Relaxed structures from a DFT study of atomic H adsorbed on amorphous Ta2O5 with 4.7 OH per nm²

They can include metastable forms and reference structures, such as a clean host or a free molecule. Learned potentials proposed many of the starting structures, and made any amorphous part.

A slab (H13O66Ta24, net moment 1 μB), relaxed in r2SCAN+rVV10 with the first 49 atoms held:
103
Lattice="11.1278 0 0 -0.443 11.4116 0 0 0 29" pbc="T T F"
H 3.724 9.519 5
H 2.882 7.387 5.176
O 2.842 9.295 5.318
O 2.924 6.495 5.567
H 0.595 9.244 5.573
H 1.855 0.684 6.546
O 0.745 9.534 6.479
H 6.773 5.905 6.679
O 9.882 7.999 6.74
O 7.698 6.181 6.752
O 4.599 10.291 6.785
O 2.536 0.328 7.125
O 4.84 5.154 7.054
Ta 2.679 9.712 7.248
Ta 3.183 6.081 7.387
O 7.596 0.341 7.471
O 9.711 10.951 7.577
H 5.228 4.593 7.747
O 1.61 5.16 7.701
O 10.525 2.332 7.774
O 10.202 5.142 7.752
Ta 9.133 6.652 7.841
O 3.209 7.957 7.753
Ta 5.841 0.005 8.033
O 1.934 2.64 7.963
Ta 10.502 9.309 8.037
O 4.866 1.625 8.154
Ta 9.224 1.087 8.33
Ta 0.371 3.85 8.551
O 7.918 2.576 8.663
O 1.227 9.525 8.707
Ta 3.028 1.444 8.814
O 8.508 8.423 8.819
O 3.427 10.754 8.916
O -0.254 7.551 9.128
O 3.652 5.793 9.381
O 8.093 5.995 9.474
O 5.946 4.169 9.618
O 5.814 10.594 9.649
Ta 7.89 4.029 9.814
O 9.86 3.814 9.904
O 9.649 0.663 10.041
O 5.704 8.032 9.97
O 10.435 9.963 10.014
O 1.763 1.004 10.234
O 3.557 2.826 10.165
O 1.224 3.877 10.188
Ta 7.494 7.897 10.373
O 2.809 8.551 10.393
Ta 4.327 4.611 10.538
Ta 0.814 8.431 10.543
Ta 4.382 9.509 10.609
Ta -0.201 11.406 11.214
O 1.223 6.76 11.42
O 7.71 9.411 11.459
O 3.768 11.214 11.518
O -0.029 2.034 11.56
O 8.001 3.527 11.589
Ta 1.938 2.716 11.653
O 10.214 8.109 11.737
O 1.008 9.986 11.719
O 5.357 5.523 11.879
Ta 10.06 3.61 11.97
O 2.937 4.548 11.97
O 9.91 5.453 11.981
O 7.68 6.835 12.007
O 4.825 8.997 12.342
O 9.701 11.11 12.693
O 1.655 0.88 12.787
O 3.63 2.309 12.888
O 0.741 3.98 12.864
Ta 1.705 5.799 13.012
Ta 3.44 0.263 13.105
Ta 9.646 7.022 13.086
O 3.094 7.096 13.207
Ta 8.199 10.153 13.155
Ta 6.482 5.944 13.312
O 6.693 11.283 13.252
H 4.117 2.928 13.447
O 9.39 3.136 13.732
O 0.141 6.657 13.924
O 8.636 8.481 13.969
O 2.861 9.992 13.983
Ta 3.998 8.451 14.134
O 6.246 4.241 14.19
O 8.303 5.652 14.161
O 5.66 7.22 14.287
O 4.79 0.703 14.496
Ta 7.993 3.737 14.822
O 2.345 5.262 14.822
Ta 6.511 0.292 15.076
O 5.409 9.652 15.144
O 7.311 2.012 15.214
O 7.998 10.742 15.177
H 1.803 4.649 15.326
H 6.08 9.052 15.491
H 2.946 6.858 15.757
O 3.33 7.758 15.77
H 8.392 10.276 15.918
O 8.501 4.182 16.587
O 6.387 0.129 16.988
H 8.39 3.612 17.352
H 5.536 10.818 17.469

A slab (H13O66Ta24, net moment 1 μB), relaxed in r2SCAN+rVV10 with the first 49 atoms held:
103
Lattice="11.1278 0 0 -0.443 11.4116 0 0 0 29" pbc="T T F"
H 3.724 9.519 5
H 2.882 7.387 5.176
O 2.842 9.295 5.318
O 2.924 6.495 5.567
H 0.595 9.244 5.573
H 1.855 0.684 6.546
O 0.745 9.534 6.479
H 6.773 5.905 6.679
O 9.882 7.999 6.74
O 7.698 6.181 6.752
O 4.599 10.291 6.785
O 2.536 0.328 7.125
O 4.84 5.154 7.054
Ta 2.679 9.712 7.248
Ta 3.183 6.081 7.387
O 7.596 0.341 7.471
O 9.711 10.951 7.577
H 5.228 4.593 7.747
O 1.61 5.16 7.701
O 10.525 2.332 7.774
O 10.202 5.142 7.752
Ta 9.133 6.652 7.841
O 3.209 7.957 7.753
Ta 5.841 0.005 8.033
O 1.934 2.64 7.963
Ta 10.502 9.309 8.037
O 4.866 1.625 8.154
Ta 9.224 1.087 8.33
Ta 0.371 3.85 8.551
O 7.918 2.576 8.663
O 1.227 9.525 8.707
Ta 3.028 1.444 8.814
O 8.508 8.423 8.819
O 3.427 10.754 8.916
O -0.254 7.551 9.128
O 3.652 5.793 9.381
O 8.093 5.995 9.474
O 5.946 4.169 9.618
O 5.814 10.594 9.649
Ta 7.89 4.029 9.814
O 9.86 3.814 9.904
O 9.649 0.663 10.041
O 5.704 8.032 9.97
O 10.435 9.963 10.014
O 1.763 1.004 10.234
O 3.557 2.826 10.165
O 1.224 3.877 10.188
Ta 7.494 7.897 10.373
O 2.809 8.551 10.393
Ta 4.33 4.615 10.543
Ta 0.817 8.479 10.527
Ta 4.37 9.533 10.618
Ta 0.233 0.018 11.231
O 1.29 6.755 11.406
O -0.057 2.045 11.542
O 7.713 9.4 11.471
O 3.833 11.251 11.508
O 8.008 3.542 11.593
Ta 1.958 2.664 11.679
O 1.018 9.993 11.695
O 10.296 8.097 11.784
O 2.909 4.609 11.9
O 5.365 5.523 11.895
Ta 10.059 3.615 11.974
O 9.963 5.465 11.97
O 7.71 6.843 12.017
O 4.74 8.936 12.354
O 1.57 0.846 12.74
O 9.695 11.101 12.696
O 0.766 3.95 12.86
Ta 1.677 5.81 12.925
Ta 3.463 0.441 13.05
O 3.424 2.419 12.996
Ta 9.664 7.01 13.111
Ta 8.198 10.159 13.169
O 6.732 11.333 13.233
Ta 6.483 5.967 13.329
O 2.904 7.083 13.598
O 9.393 3.167 13.737
O 0.155 6.552 13.971
O 8.661 8.478 13.98
O 2.892 10.103 13.952
H 3.086 3.745 14.163
O 8.327 5.684 14.166
Ta 3.964 8.577 14.177
O 6.266 4.307 14.275
O 5.582 7.196 14.291
O 4.851 0.781 14.447
O 2.76 4.588 14.576
Ta 8.023 3.775 14.861
H 3.553 5.042 14.887
O 5.494 9.68 15.037
Ta 6.532 0.346 15.056
O 8.03 10.771 15.174
O 7.363 2.052 15.263
H 6.128 9.074 15.437
H 8.409 10.296 15.917
O 3.47 8.184 16.007
H 2.765 7.595 16.283
O 8.572 4.242 16.607
O 6.33 0.108 16.954
H 8.602 3.64 17.355
H 5.41 10.803 17.377
